Relaxed crystal structures

Pr2CoTiO6 (P21/c), relaxed in r2SCAN+U:
{"group": "P2_1/c", "cell": {"a": 5.504, "b": 5.671, "c": 9.574, "beta": 125.03}, "sites": [["Pr", "4e", 0.2369, 0.0528, 0.7493], ["Co", "2a", 0, 0, 0], ["Ti", "2d", 0.5, 0, 0.5], ["O", "4e", 0.1708, 0.1984, 0.4556], ["O", "4e", 0.2554, 0.7163, 0.4516], ["O", "4e", 0.3458, 0.0251, 0.2583]]}

Pr2CoRuO6 (P21/c), relaxed in r2SCAN+U:
{"group": "P2_1/c", "cell": {"a": 5.473, "b": 5.835, "c": 9.504, "beta": 125.4}, "sites": [["Pr", "4e", 0.2278, 0.0661, 0.7493], ["Co", "2a", 0, 0, 0], ["Ru", "2d", 0.5, 0, 0.5], ["O", "4e", 0.1545, 0.1996, 0.4535], ["O", "4e", 0.2587, 0.7052, 0.4514], ["O", "4e", 0.352, 0.0248, 0.2585]]}

La2CoVO6 (P21/c), relaxed in r2SCAN+U:
{"group": "P2_1/c", "cell": {"a": 5.54, "b": 5.546, "c": 9.639, "beta": 124.99}, "sites": [["La", "4e", 0.2418, 0.0383, 0.7481], ["Co", "2a", 0, 0, 0], ["V", "2d", 0.5, 0, 0.5], ["O", "4e", 0.1771, 0.2058, 0.4586], ["O", "4e", 0.2622, 0.7286, 0.4592], ["O", "4e", 0.3342, 0.0157, 0.2566]]}

La2CoTcO6 (P21/c), relaxed in r2SCAN+U:
{"group": "P2_1/c", "cell": {"a": 5.588, "b": 5.718, "c": 9.686, "beta": 125.03}, "sites": [["La", "4e", 0.2378, 0.049, 0.7491], ["Co", "2a", 0, 0, 0], ["Tc", "2d", 0.5, 0, 0.5], ["O", "4e", 0.1649, 0.2008, 0.4542], ["O", "4e", 0.2534, 0.712, 0.452], ["O", "4e", 0.3432, 0.0242, 0.2545]]}

Ba2CoRuO6 (I4/mmm), relaxed in r2SCAN+U:
{"group": "I4/mmm", "cell": {"a": 5.759, "c": 7.826}, "sites": [["Ba", "4d", 0, 0.5, 0.25], ["Co", "2a", 0, 0, 0], ["Ru", "2b", 0, 0, 0.5], ["O", "4e", 0, 0, 0.2518], ["O", "8h", 0.262, 0.262, 0]]}

La2CoTcO6 (P21/c), relaxed in r2SCAN+U:
{"group": "P2_1/c", "cell": {"a": 8.118, "b": 5.531, "c": 5.632, "beta": 89.38}, "sites": [["La", "4e", 0.2282, 0.4884, 0.0467], ["Co", "2a", 0, 0, 0], ["Tc", "2b", 0.5, 0, 0], ["O", "4e", 0.2625, 0.5871, 0.4806], ["O", "4e", 0.0386, 0.1993, 0.2988], ["O", "4e", 0.4476, 0.2178, 0.2815]]}

Y2CoRuO6 (P21/c), relaxed in r2SCAN+U:
{"group": "P2_1/c", "cell": {"a": 5.257, "b": 5.765, "c": 9.192, "beta": 124.86}, "sites": [["Y", "4e", 0.2189, 0.0792, 0.7482], ["Co", "2a", 0, 0, 0], ["Ru", "2d", 0.5, 0, 0.5], ["O", "4e", 0.1282, 0.1896, 0.4421], ["O", "4e", 0.2598, 0.6954, 0.4382], ["O", "4e", 0.3815, 0.0451, 0.2587]]}

Ba2CoRuO6 (P63mc), relaxed in r2SCAN+U:
{"group": "P6_3mc", "cell": {"a": 5.693, "c": 9.406}, "sites": [["Ba", "2a", 0, 0, 0], ["Ba", "2b", "1/3", "2/3", 0.2366], ["Co", "2b", "1/3", "2/3", 0.5972], ["Ru", "2b", "1/3", "2/3", 0.8709], ["O", "6c", 0.5003, 0.4997, 0.9809], ["O", "6c", 0.1858, 0.8142, 0.7289]]}

Ba2CoRuO6 (P63mc), relaxed in r2SCANh:
{"group": "P6_3mc", "cell": {"a": 5.684, "c": 9.361}, "sites": [["Ba", "2a", 0, 0, 0], ["Ba", "2b", "1/3", "2/3", 0.2343], ["Co", "2b", "1/3", "2/3", 0.5942], ["Ru", "2b", "1/3", "2/3", 0.868], ["O", "6c", 0.4999, 0.5001, 0.9779], ["O", "6c", 0.1866, 0.8134, 0.7255]]}

Sr2CoRuO6 (Cmc21), relaxed in r2SCAN+U:
{"group": "Cmc2_1", "cell": {"a": 5.482, "b": 9.568, "c": 9.286}, "sites": [["Sr", "4a", 0, 0.0172, 0], ["Sr", "4a", 0, 0.326, 0.2317], ["Co", "4a", 0, 0.3183, 0.5945], ["Ru", "4a", 0, 0.3502, 0.868], ["O", "4a", 0, 0.1805, 0.7539], ["O", "4a", 0, 0.4637, 0.4535], ["O", "8b", 0.2297, 0.409, 0.7151], ["O", "8b", 0.248, 0.2124, 0.4969]]}
